Relaxed structures from a DFT study of one CO molecule in hydrogenated amorphous silicon carbide (SiC:H) with 42% H (modelled as Si40C44H60)

They can include metastable forms, forms that only their symmetry keeps from distorting, and reference structures, such as a clean host or a free molecule. Many lattices were held, and may come from another functional. Learned potentials proposed many of the starting structures, and made any amorphous part.

A cell of the film with one added CO (45 C, 60 H, 1 O and 40 Si atoms), relaxed in r2SCAN+rVV10:
146
Lattice="10.943 0.0954 0.0464 0.0958 11.2304 -0.11 0.0471 -0.1086 11.5707" pbc="T T T"
H 4.721 2.102 0.011
Si 9.599 3.095 0.048
H 0.737 7.306 0.017
C 7.871 3.943 0.07
Si 8.387 5.733 0.053
H 7.167 7.883 0.11
H 7.898 10.864 0.09
H 3.066 1.069 0.168
C 6.883 6.827 0.215
H 5.605 11.004 0.227
Si 4.012 4.357 0.345
H 10.068 9.667 0.402
C 10.857 10.412 0.558
Si 1.587 9.5 0.695
Si 3.088 6.89 0.788
C 1.397 7.652 0.817
H 2.748 3.859 0.954
H 10.593 5.89 1.115
C 4.496 8.073 1.136
C 6.968 1.774 1.5
C 9.57 5.873 1.509
H 10.615 10.98 1.466
H 6.016 1.232 1.59
Si 6.885 3.69 1.675
C 5.316 4.815 1.656
Si 5.816 6.74 1.716
H 0.302 2.809 1.838
C 10.148 2.934 1.841
H 0.942 7.361 1.767
H 3.069 5.955 1.935
H 9.416 6.839 1.988
H 2.89 11.168 1.953
C 2.507 10.164 2.177
H 9.784 2.029 2.343
H 7.561 1.4 2.351
H 4.825 4.521 2.592
Si 3.876 8.982 2.628
Si 9.493 4.462 2.74
H 10.143 8.518 2.721
H 7.659 7.617 3.013
H 1.842 10.272 3.043
O 1.979 4.219 3.325
C 7.729 4.201 3.303
H 3.19 7.847 3.35
H 4.655 1.084 3.394
C 1.606 5.298 3.373
C 6.704 7.186 3.362
C 10.391 8.201 3.738
H 9.338 0.163 3.833
H 10.205 7.133 3.849
H 0.532 8.248 3.819
H 7.757 3.301 3.945
H 10.345 4.732 3.929
C 5 9.667 3.904
H 4.616 5.545 3.995
H 0.167 10.871 3.973
H 2.178 1.43 4.15
H 5.309 2.732 4.33
H 7.532 0.422 4.402
Si 7.002 5.632 4.354
Si 5.104 0.205 4.501
C 10.121 11.02 4.491
Si 6.218 8.503 4.672
C 5.185 5.346 4.913
Si 9.61 9.303 5.002
C 6.793 0.614 5.186
H 2.683 3.645 5.159
H 9.239 5.798 5.214
H 2.481 9.011 5.275
H 6.863 1.674 5.437
H 2.911 6.635 5.387
Si 3.886 9.486 5.449
Si 4.982 3.599 5.479
C 7.783 9.129 5.501
Si 2.519 1.38 5.602
H 9.836 2.293 5.619
C 8.288 5.947 5.746
C 3.845 0.109 5.913
H 0.992 5.787 5.912
C 3.166 3.141 6.013
Si 10.159 0.914 6.081
H 0.313 4.172 6.082
Si 4.224 6.465 6.08
H 1.32 10.824 6.114
C 5.015 8.143 6.218
C 1.05 0.648 6.522
Si 7.421 10.741 6.51
C 0.827 4.974 6.628
Si 8.422 7.716 6.622
H 0.116 8.012 6.701
C 10.116 8.66 6.706
C 6.281 3.652 6.827
Si 7.951 4.55 7.052
H 6.514 2.649 7.196
Si 2.434 4.31 7.348
H 10.014 3.082 7.426
H 0.145 5.334 7.406
C 8.956 0.282 7.452
H 5.308 1.618 7.504
Si 4.53 0.387 7.596
C 3.828 5.557 7.675
C 5.992 10.388 7.813
Si 5.753 8.49 7.939
C 9.114 3.288 8.013
H 1.387 7.106 7.983
H 2.817 9.434 8.039
Si 9.936 9.981 8.09
Si 5.145 4.3 8.19
C 7.482 7.758 8.254
Si 1.376 0.643 8.35
H 0.539 1.759 8.829
H 9.504 3.9 8.835
Si 7.752 5.962 8.811
C 3.227 0.861 8.931
Si 8.685 1.616 8.862
C 1.701 7.316 9.01
C 0.523 10.419 9.016
C 2.165 3.687 9.108
Si 3.429 6.58 9.209
Si 1.892 9.161 9.206
Si 3.75 2.701 9.345
H 1.239 3.155 9.297
Si 8.206 9.15 9.413
C 6.298 4.929 9.495
C 4.869 7.782 9.478
Si 6.561 10.901 9.502
H 2.128 4.585 9.734
H 0.976 6.838 9.672
C 7.04 1.481 9.786
H 10.029 5.348 9.75
C 9.216 6.037 9.986
H 9.634 7.048 9.975
Si 6.545 3.271 10.403
Si 5.597 6.315 10.489
Si 3.465 0.043 10.632
C 9.532 1.406 10.631
H 8.648 8.648 10.736
Si 10.937 0.217 10.788
C 2.736 9.61 10.775
C 5.288 10.567 10.818
C 4.778 2.874 10.935
C 3.809 5.805 10.919
H 1.206 0.953 11.004
H 10.641 3.911 11.017
Si 4.486 8.881 10.986
Si 7.865 0.977 11.453

A cell of the film with one added CO (45 C, 60 H, 1 O and 40 Si atoms), relaxed in r2SCAN+rVV10:
146
Lattice="10.943 0.0954 0.0464 0.0958 11.2304 -0.11 0.0471 -0.1086 11.5707" pbc="T T T"
H 4.751 2.067 -0.001
Si 9.621 3.04 0.026
C 7.904 3.897 0.046
Si 8.426 5.685 0.034
H 0.775 7.274 -0.01
H 7.209 7.839 0.105
H 7.935 10.815 0.082
H 3.109 1.022 0.159
C 6.923 6.782 0.202
H 5.648 10.95 0.218
Si 4.07 4.327 0.292
H 10.104 9.626 0.408
C 10.895 10.37 0.557
Si 1.625 9.457 0.688
H 2.769 3.849 0.826
Si 3.111 6.825 0.796
C 1.427 7.609 0.801
H 10.639 5.837 1.084
C 4.523 8.013 1.132
H 6.021 1.212 1.541
C 6.989 1.728 1.481
C 9.618 5.815 1.482
H 10.659 10.944 1.464
C 5.353 4.763 1.633
Si 6.928 3.645 1.658
Si 5.851 6.691 1.702
H 0.954 7.315 1.74
H 0.276 2.623 1.81
C 10.13 2.845 1.819
H 3.047 5.875 1.935
H 2.927 11.128 1.944
H 9.466 6.777 1.972
C 2.547 10.122 2.168
H 7.549 1.33 2.341
H 9.697 1.965 2.311
H 4.855 4.47 2.567
Si 3.911 8.935 2.62
C 2.228 3.111 2.706
Si 9.558 4.407 2.718
H 10.212 8.445 2.717
H 7.7 7.567 2.994
H 1.883 10.229 3.035
O 2.037 4.082 3.282
C 7.786 4.158 3.284
C 6.744 7.137 3.346
H 3.217 7.806 3.344
H 4.685 1.036 3.39
C 10.455 8.135 3.738
H 9.393 0.105 3.821
H 0.594 8.194 3.826
H 7.806 3.255 3.923
H 10.468 4.677 3.864
H 10.27 7.067 3.854
C 5.041 9.618 3.894
H 4.652 5.491 3.978
H 0.221 10.815 3.966
H 2.214 1.343 4.172
H 5.346 2.682 4.317
Si 7.047 5.582 4.337
H 7.575 0.37 4.387
Si 5.145 0.156 4.492
C 10.173 10.961 4.481
Si 6.262 8.453 4.657
C 5.226 5.296 4.894
Si 9.661 9.245 4.992
C 6.836 0.563 5.172
H 2.71 3.616 5.17
H 9.284 5.741 5.199
H 2.524 8.968 5.272
H 6.909 1.623 5.425
H 2.954 6.595 5.366
Si 3.931 9.436 5.442
Si 5.021 3.551 5.465
C 7.83 9.076 5.485
Si 2.564 1.323 5.619
H 9.884 2.234 5.604
C 8.333 5.894 5.73
H 1.06 5.677 5.821
C 3.894 0.058 5.913
C 3.206 3.09 6.006
Si 10.205 0.857 6.071
H 0.354 4.09 6.085
Si 4.263 6.417 6.059
H 1.366 10.769 6.117
C 5.061 8.092 6.205
C 1.091 0.593 6.526
Si 7.466 10.689 6.495
C 0.875 4.915 6.587
Si 8.466 7.663 6.608
H 0.159 7.956 6.695
C 10.16 8.606 6.698
C 6.32 3.603 6.812
Si 7.991 4.497 7.035
H 6.549 2.599 7.183
Si 2.472 4.266 7.336
H 0.193 5.33 7.337
C 8.998 0.227 7.437
H 10.053 3.028 7.411
H 5.354 1.568 7.505
Si 4.578 0.335 7.593
C 3.867 5.512 7.657
C 6.04 10.336 7.801
Si 5.798 8.442 7.923
C 9.152 3.234 7.996
H 1.434 7.065 7.964
H 2.854 9.392 8.031
Si 9.977 9.929 8.081
Si 5.182 4.256 8.173
C 7.525 7.707 8.24
Si 1.416 0.591 8.351
Si 8.722 1.56 8.845
H 0.584 1.711 8.829
H 9.541 3.845 8.818
Si 7.792 5.91 8.793
C 3.269 0.811 8.924
C 1.743 7.27 8.993
C 0.56 10.369 9.014
C 2.204 3.644 9.095
Si 3.473 6.54 9.19
Si 1.93 9.113 9.199
Si 3.788 2.653 9.324
H 1.276 3.115 9.287
Si 8.249 9.095 9.402
C 6.334 4.885 9.478
C 4.911 7.742 9.46
Si 6.603 10.845 9.493
H 2.175 4.539 9.725
H 10.067 5.29 9.735
H 1.019 6.784 9.651
C 7.077 1.427 9.769
C 9.256 5.984 9.966
H 9.679 6.992 9.952
Si 6.586 3.222 10.38
Si 5.642 6.279 10.47
Si 3.507 -0.006 10.626
C 9.564 1.352 10.611
H 8.697 8.592 10.723
Si 10.972 0.169 10.782
C 2.774 9.563 10.767
C 5.329 10.512 10.81
C 4.821 2.827 10.907
C 3.854 5.778 10.901
H 1.241 0.907 11
H 10.682 3.852 11.02
Si 4.52 8.827 10.979
Si 7.899 0.926 11.439

A cell of the film with one added CO (45 C, 60 H, 1 O and 40 Si atoms), relaxed in r2SCAN+rVV10:
146
Lattice="10.943 0.0954 0.0464 0.0958 11.2304 -0.11 0.0471 -0.1086 11.5707" pbc="T T T"
Si 9.578 3.136 0.021
Si 8.343 5.761 0.033
H 0.701 7.339 0.02
H 7.874 10.912 -0.013
C 7.841 3.967 0.051
H 7.106 7.882 0.073
H 3.031 1.077 0.169
C 6.825 6.83 0.204
H 5.566 11.021 0.236
Si 3.977 4.349 0.372
H 10.051 9.691 0.365
C 10.826 10.445 0.545
Si 1.552 9.527 0.697
Si 3.026 6.878 0.84
C 1.351 7.681 0.83
H 2.739 3.838 1.033
H 10.552 5.945 1.071
C 4.444 8.068 1.159
C 6.965 1.803 1.492
C 9.535 5.92 1.476
H 10.565 10.999 1.456
H 6.025 1.247 1.617
Si 6.88 3.717 1.67
C 5.297 4.821 1.664
Si 5.782 6.747 1.722
C 7.96 9.5 1.692
H 0.304 2.876 1.787
C 10.149 2.985 1.805
H 0.87 7.401 1.769
H 9.374 6.89 1.947
H 2.952 5.941 1.997
H 2.866 11.191 1.952
C 2.472 10.191 2.178
H 7.585 1.456 2.331
H 9.804 2.078 2.317
O 7.621 10.231 2.498
H 4.817 4.524 2.605
Si 3.826 8.995 2.643
Si 9.511 4.516 2.716
H 10.178 8.505 2.745
H 7.646 7.582 3.044
H 1.806 10.308 3.041
C 7.743 4.23 3.297
H 4.639 1.086 3.386
C 6.669 7.191 3.373
H 3.116 7.875 3.365
H 9.312 0.171 3.842
H 10.443 4.803 3.846
C 10.387 8.195 3.773
H 7.78 3.325 3.931
H 10.197 7.127 3.879
H 0.522 8.251 3.892
C 4.948 9.671 3.923
H 4.579 5.583 3.993
H 0.138 10.872 3.984
H 2.123 1.421 4.126
H 5.28 2.757 4.308
H 7.511 0.527 4.449
Si 6.972 5.64 4.358
Si 5.074 0.213 4.505
C 10.09 11.022 4.498
Si 6.175 8.51 4.685
C 5.148 5.369 4.909
Si 9.574 9.307 5.015
H 2.615 3.694 5.074
C 6.745 0.642 5.22
H 9.205 5.805 5.224
H 2.43 9.035 5.304
H 2.873 6.653 5.379
H 6.761 1.69 5.521
Si 4.931 3.622 5.453
C 7.744 9.138 5.509
Si 3.839 9.505 5.463
Si 2.471 1.401 5.579
H 9.791 2.294 5.61
C 8.252 5.959 5.75
H 0.952 5.778 5.844
C 3.803 0.138 5.911
C 3.096 3.184 5.94
Si 10.121 0.92 6.082
H 0.247 4.185 6.085
Si 4.179 6.481 6.081
H 1.287 10.844 6.106
C 4.968 8.158 6.23
C 1.014 0.667 6.517
Si 7.379 10.749 6.519
C 0.774 5.001 6.596
Si 8.377 7.727 6.63
C 10.072 8.668 6.719
C 6.219 3.669 6.817
H 11.014 8.113 6.763
Si 7.894 4.563 7.046
H 6.45 2.668 7.191
Si 2.378 4.332 7.312
H 9.96 3.103 7.398
H 0.102 5.402 7.362
C 8.917 0.292 7.454
H 5.269 1.632 7.516
Si 4.489 0.403 7.597
C 3.771 5.571 7.673
C 5.944 10.398 7.821
C 9.064 3.306 7.993
H 1.332 7.112 7.998
Si 5.701 8.498 7.951
H 2.777 9.434 8.043
Si 9.894 9.994 8.097
Si 5.087 4.314 8.182
Si 1.34 0.653 8.344
C 7.429 7.77 8.257
Si 8.644 1.637 8.846
H 0.498 1.765 8.822
H 9.459 3.918 8.812
Si 7.689 5.974 8.804
C 3.187 0.871 8.933
C 1.646 7.324 9.024
C 0.486 10.433 9.014
C 2.112 3.695 9.072
Si 3.368 6.58 9.226
Si 1.85 9.169 9.211
Si 3.7 2.715 9.338
H 1.186 3.165 9.265
Si 8.161 9.158 9.413
C 6.236 4.94 9.489
C 4.812 7.78 9.491
Si 6.523 10.911 9.508
H 2.07 4.597 9.692
H 9.972 5.36 9.728
H 0.915 6.856 9.688
C 6.998 1.504 9.771
H 9.585 7.063 9.936
C 9.164 6.055 9.961
Si 6.499 3.289 10.394
Si 5.533 6.31 10.499
Si 3.429 0.051 10.634
C 9.506 1.445 10.608
H 8.607 8.652 10.73
Si 10.906 0.25 10.775
C 2.697 9.622 10.777
C 5.253 10.569 10.829
C 4.733 2.883 10.933
H 1.177 0.984 10.987
H 10.609 3.955 10.979
C 3.745 5.802 10.951
Si 4.438 8.881 11.002
Si 7.84 1.036 11.423
H 4.734 1.992 11.566

A cell of the film with one added CO (45 C, 60 H, 1 O and 40 Si atoms), relaxed in r2SCAN+rVV10:
146
Lattice="11.4474 0.0899 0.2457 0.0923 10.924 -0.1013 0.2457 -0.1011 11.2469" pbc="T T T"
C 1.91 2.48 0.14
Si 3.051 0.982 0.244
H 2.73 6.097 0.394
H 6.273 9.372 0.37
C 2.141 10.398 0.439
H 2.81 9.536 0.466
C 3.366 5.242 0.645
H 5.386 0.585 0.947
C 10.581 2.062 1.042
H 7.35 2.745 1.023
C 9.474 5.049 0.989
Si 5.141 5.79 1.029
C 8.632 8.084 0.959
Si 10.487 8.671 0.986
H 10.479 5.452 1.18
H 11.304 7.501 1.415
Si 9.543 0.555 1.526
C 4.489 0.958 1.46
H 4.789 7.141 1.463
Si 0.743 2.519 1.668
H 3.041 4.952 1.656
H 5.499 3.569 1.796
H 4.732 1.921 1.909
H 9.03 4.85 1.977
Si 1.215 10.408 2.043
H 7.13 10.003 2.143
C 10.806 10.126 2.157
H 4.285 0.256 2.277
H 0.694 3.872 2.286
C 5.667 4.519 2.32
H 2.093 8.127 2.342
H 7.248 1.079 2.384
H 6.748 4.565 2.497
H 5.511 8.153 2.583
Si 7.758 8.763 2.638
H 6.499 6.728 2.75
C 8.253 1.145 2.816
C 1.315 1.202 2.876
H 8.483 2.211 2.922
C 2.172 9.048 2.936
H 3.229 9.346 2.909
H 2.375 1.39 3.095
C 6.315 7.715 3.177
H 10.783 7.919 3.536
H 8.642 6.195 3.603
H 3.4 5.06 3.681
H 0.8 1.3 3.834
H 4.46 1.973 3.943
Si 4.752 4.481 3.943
Si 10.493 9.332 3.853
H 7.903 3.53 4.03
H 1.939 8.797 3.968
H 10.62 4.393 4.109
H 0.827 6.874 4.085
C 8.687 9.395 4.186
Si 8.283 0.421 4.564
H 10.562 1.489 4.577
H 5.044 9.912 4.62
C 4.588 2.751 4.702
C 8.754 6.275 4.693
Si 5.571 7.362 4.867
H 4.156 7.836 4.927
C 0.426 6.537 5.04
C 7.721 3.509 5.11
Si 10.454 5.452 5.157
C 5.603 5.551 5.212
H 0.944 9.971 5.182
C 9.835 1.364 5.384
H 1.999 2.109 5.406
Si 8.429 7.971 5.45
C 11.366 9.684 5.538
Si 6.182 2.506 5.639
Si 7.419 5.274 5.556
H 1.204 5.968 5.554
H 2.689 5.116 5.678
C 6.75 0.716 5.758
Si 5.85 9.996 5.876
Si 3.209 2.7 6.034
Si 9.222 3.016 6.112
C 6.66 8.221 6.117
H 8.196 9.959 6.274
C 3.07 4.495 6.49
Si 11.351 8.018 6.453
Si 10.309 0.027 6.632
C 10.267 4.562 6.807
Si 4.833 4.964 6.837
C 9.571 7.743 6.964
C 8.741 10.397 7.096
H 0.853 2.757 7.298
C 5.768 3.368 7.307
H 4.311 8.89 7.346
H 2.464 4.659 7.38
C 7.621 5.669 7.434
C 4.824 9.854 7.421
Si 7.554 0.919 7.461
H 1.667 6.9 7.53
H 4.058 10.609 7.551
C 8.485 2.529 7.676
C 0.937 7.689 7.749
H 2.902 0.917 7.849
C 3.421 1.872 7.756
Si 9.367 6.045 7.772
Si 6.582 7.253 7.812
H 4.024 6.99 7.899
H 1.529 8.59 7.961
Si 11.461 3.918 8.129
Si 7.311 3.951 8.134
C 4.923 6.387 8.056
Si 8.879 8.972 8.202
H 0.404 0.627 8.252
H 2.774 2.557 8.334
H 0.858 4.96 8.316
C 10.813 0.4 8.389
Si 5.102 2.189 8.613
Si 9.692 1.843 8.889
Si 5.921 9.977 8.941
C 6.474 0.816 8.989
H 2.064 10.149 8.966
H 4.841 5.962 9.065
C 7.265 8.596 9.106
H 2.708 4.327 9.488
C 9.883 6.324 9.626
Si 11.546 7.383 9.644
C 10.841 3.043 9.748
Si 10.192 10.081 9.651
H 10.378 5.367 9.872
O 3.093 7.882 9.966
H 3.848 0.719 10.125
H 5.062 9.799 10.133
Si 7.964 1.171 10.244
H 1.008 6.407 10.179
H 6.545 6.396 10.25
Si 1.285 10.266 10.228
C 5.033 3.099 10.268
Si 6.775 3.965 10.361
C 4.141 7.755 10.397
Si 0.543 1.727 10.513
C 11.413 9.026 10.547
Si 3.309 3.752 10.722
H 5.232 2.298 10.991
Si 7.856 9.074 11.002
C 8.932 10.675 11.023
C 6.871 5.724 11.057
C 7.951 2.773 11.238
Si 8.746 6.278 11.319
Si 9.804 3.284 11.387

A cell of the film with one added CO (45 C, 60 H, 1 O and 40 Si atoms), relaxed in r2SCAN+rVV10:
146
Lattice="11.4474 0.0899 0.2457 0.0923 10.924 -0.1013 0.2457 -0.1011 11.2469" pbc="T T T"
C 1.922 2.472 0.101
Si 3.051 0.958 0.258
H 6.25 9.436 0.338
C 3.458 5.286 0.423
H 2.803 9.486 0.493
C 2.146 10.366 0.492
Si 5.192 5.807 0.931
C 8.578 8.076 0.949
H 5.368 0.538 0.977
C 10.576 2.046 1.009
H 7.346 2.713 1.01
C 9.471 5.016 0.979
Si 10.426 8.681 0.983
H 10.481 5.395 1.19
H 4.882 7.218 1.211
H 3.004 5.165 1.415
H 11.105 7.431 1.379
Si 9.558 0.541 1.528
C 4.487 0.964 1.475
Si 0.72 2.597 1.596
O 2.066 7.447 1.746
H 5.466 3.619 1.762
H 4.762 1.944 1.867
H 9.015 4.808 1.96
C 1.342 6.606 2.01
H 0.629 3.982 2.114
Si 1.239 10.499 2.11
H 7.079 9.979 2.162
C 10.834 10.106 2.186
H 4.269 0.314 2.33
C 5.645 4.567 2.291
H 7.258 1.051 2.368
H 6.728 4.587 2.47
H 5.451 8.097 2.588
Si 7.711 8.733 2.637
C 8.257 1.117 2.811
C 1.273 1.347 2.829
H 6.46 6.688 2.764
H 3.269 9.329 2.849
H 8.484 2.183 2.925
H 2.331 1.526 3.064
C 6.268 7.678 3.179
C 2.339 9.591 3.366
H 10.805 7.884 3.544
H 8.635 6.169 3.602
H 3.377 5.055 3.655
H 0.753 1.444 3.786
H 1.976 8.675 3.829
H 4.453 1.969 3.91
Si 4.736 4.487 3.926
Si 10.486 9.296 3.864
H 7.893 3.516 4.019
H 10.648 4.387 4.098
H 0.859 6.845 4.173
C 8.673 9.352 4.176
H 2.602 10.287 4.171
Si 8.275 0.386 4.556
H 10.555 1.44 4.574
H 5.084 9.86 4.579
C 4.586 2.745 4.67
C 8.749 6.244 4.693
Si 5.553 7.34 4.882
H 4.139 7.816 4.96
C 7.712 3.485 5.098
C 0.42 6.507 5.108
Si 10.45 5.428 5.159
C 5.584 5.53 5.229
H 0.919 9.918 5.204
C 9.825 1.326 5.379
H 2.003 2.083 5.386
Si 8.422 7.936 5.455
Si 6.172 2.485 5.62
Si 7.408 5.248 5.558
H 1.173 5.925 5.642
C 11.34 9.644 5.552
C 6.739 0.689 5.747
H 2.694 5.091 5.659
Si 5.849 9.963 5.854
Si 3.213 2.679 6.011
Si 9.209 2.979 6.101
C 6.657 8.188 6.122
H 8.191 9.92 6.269
C 3.059 4.471 6.479
Si 11.337 7.999 6.488
Si 10.386 10.917 6.531
C 10.25 4.524 6.801
Si 4.811 4.95 6.865
C 9.559 7.709 6.977
C 8.73 10.36 7.095
H 0.854 2.732 7.281
C 5.756 3.337 7.295
H 4.294 8.85 7.296
H 2.428 4.626 7.353
C 7.611 5.637 7.44
C 4.806 9.813 7.381
Si 7.536 0.872 7.455
H 1.675 6.908 7.54
H 4.038 10.564 7.518
C 3.425 1.826 7.722
C 8.469 2.483 7.662
H 2.901 0.873 7.8
Si 9.362 6.013 7.779
Si 6.568 7.225 7.822
C 0.947 7.694 7.773
H 4.004 6.998 7.992
H 1.536 8.597 7.979
Si 7.304 3.909 8.116
Si 11.454 3.887 8.111
C 4.902 6.377 8.112
H 0.402 0.59 8.245
Si 8.865 8.941 8.207
H 2.776 2.506 8.303
H 0.846 4.935 8.297
C 10.809 0.365 8.386
Si 5.105 2.132 8.587
Si 9.682 1.808 8.876
Si 5.872 9.908 8.928
C 6.455 0.747 8.985
H 2.113 10.068 9.035
H 4.849 5.976 9.133
C 7.252 8.564 9.106
H 2.745 4.219 9.38
C 9.914 6.301 9.631
Si 10.191 10.053 9.646
C 10.834 3.013 9.724
Si 11.566 7.372 9.664
H 10.406 5.343 9.877
H 3.848 0.661 10.143
H 4.964 9.634 10.069
Si 7.958 1.128 10.235
C 5.057 3.031 10.236
H 6.612 6.337 10.182
H 1.071 6.428 10.194
Si 6.789 3.909 10.333
Si 1.295 10.235 10.269
Si 0.55 1.7 10.486
Si 3.346 3.705 10.638
C 11.408 9.011 10.565
H 5.248 2.231 10.961
C 6.925 5.672 10.999
Si 7.829 9.069 10.99
C 8.941 10.648 11.021
C 7.95 2.73 11.224
H 3.206 6.046 11.215
Si 8.765 6.255 11.306
Si 9.794 3.254 11.361

A cell of the film with one added CO (45 C, 60 H, 1 O and 40 Si atoms), relaxed in r2SCAN+rVV10:
146
Lattice="11.4474 0.0899 0.2457 0.0923 10.924 -0.1013 0.2457 -0.1011 11.2469" pbc="T T T"
C 1.909 2.433 0.164
Si 3.051 0.925 0.282
H 6.26 9.328 0.396
H 2.807 9.438 0.413
C 2.148 10.318 0.436
C 3.382 5.371 0.51
H 5.367 0.537 1.034
C 10.554 1.947 0.979
C 9.489 4.984 1.003
Si 5.154 5.832 0.998
C 8.616 8.032 0.986
Si 10.47 8.618 0.998
H 7.36 2.702 1.061
H 10.495 5.383 1.189
H 4.875 7.252 1.267
H 11.29 7.445 1.417
Si 9.517 0.483 1.521
C 4.464 0.921 1.527
H 2.889 5.367 1.495
Si 0.674 2.432 1.617
H 5.37 3.629 1.852
H 4.7 1.896 1.955
H 9.049 4.789 1.995
Si 1.195 10.335 2.032
H 0.37 3.808 2.075
H 7.103 9.96 2.162
C 10.785 10.065 2.165
H 4.248 0.238 2.356
H 7.243 1.061 2.397
C 5.601 4.582 2.353
H 2.092 8.075 2.374
H 6.691 4.567 2.492
H 5.445 8.116 2.653
Si 7.72 8.72 2.669
C 8.249 1.111 2.827
H 6.436 6.693 2.813
C 1.259 1.142 2.857
H 8.497 2.175 2.929
H 3.209 9.31 2.939
C 2.155 9.004 2.959
H 2.316 1.328 3.087
C 6.264 7.685 3.231
C 2.053 3.793 3.388
H 10.735 7.876 3.563
H 8.579 6.171 3.652
H 0.736 1.21 3.815
H 3.491 5.319 3.818
Si 10.459 9.296 3.868
H 4.425 2.037 3.977
Si 4.757 4.555 4.025
H 1.911 8.765 3.991
H 7.867 3.528 4.07
H 10.506 4.414 4.088
H 0.801 6.856 4.109
C 8.654 9.371 4.211
O 1.405 3.904 4.325
Si 8.257 0.402 4.584
H 10.533 1.475 4.599
H 5.039 9.883 4.646
C 4.558 2.802 4.749
C 8.715 6.269 4.738
Si 5.556 7.357 4.944
H 4.137 7.817 5.011
C 0.39 6.525 5.062
C 7.696 3.502 5.152
Si 10.41 5.445 5.171
H 0.913 9.957 5.187
C 5.605 5.558 5.33
C 9.807 1.345 5.406
Si 8.405 7.96 5.491
C 11.337 9.664 5.547
H 2.073 1.935 5.554
Si 7.41 5.264 5.631
H 1.161 5.953 5.58
Si 6.156 2.513 5.686
C 6.718 0.713 5.787
H 2.671 5.115 5.836
Si 5.829 9.986 5.91
Si 3.224 2.667 6.138
Si 9.198 2.993 6.141
C 6.649 8.218 6.175
H 8.165 9.942 6.298
Si 11.331 8.007 6.472
Si 10.374 10.926 6.545
C 3.07 4.463 6.613
C 10.245 4.539 6.818
Si 4.823 4.961 6.955
C 9.559 7.722 6.997
C 8.715 10.376 7.118
H 0.845 2.735 7.287
C 5.76 3.349 7.378
H 4.291 8.866 7.358
C 4.801 9.83 7.446
Si 7.525 0.892 7.496
H 2.485 4.609 7.521
C 7.617 5.652 7.505
H 1.65 6.861 7.514
H 4.032 10.578 7.588
C 8.469 2.496 7.709
C 3.443 1.838 7.846
Si 9.368 6.024 7.81
C 0.943 7.665 7.751
H 2.92 0.885 7.928
Si 6.57 7.241 7.875
H 4.008 7.016 8.049
H 1.559 8.551 7.956
Si 11.451 3.892 8.125
Si 7.312 3.923 8.187
C 4.906 6.399 8.184
Si 8.86 8.951 8.225
H 0.393 0.583 8.254
H 0.839 4.935 8.321
C 10.8 0.359 8.404
H 2.793 2.523 8.418
Si 5.111 2.157 8.689
Si 9.682 1.802 8.91
C 6.455 0.764 9.04
Si 5.879 9.92 8.983
H 2.098 10.042 8.976
C 7.259 8.567 9.143
H 4.851 6.016 9.212
H 2.7 4.22 9.497
C 10.844 3.008 9.742
C 9.92 6.289 9.658
Si 11.572 7.36 9.655
Si 10.179 10.042 9.67
H 10.413 5.329 9.896
H 4.989 9.643 10.138
H 3.877 0.672 10.176
H 6.607 6.334 10.243
H 1.095 6.43 10.174
Si 1.299 10.216 10.22
Si 7.956 1.12 10.275
C 5.039 3.067 10.341
Si 6.782 3.916 10.407
Si 0.555 1.672 10.476
C 11.407 8.994 10.561
Si 3.309 3.731 10.761
Si 7.838 9.022 11.023
C 8.91 10.614 11.043
H 5.234 2.27 11.069
C 6.909 5.676 11.071
H 3.185 6.119 11.218
C 7.95 2.721 11.27
Si 8.768 6.227 11.345
Si 9.803 3.221 11.386
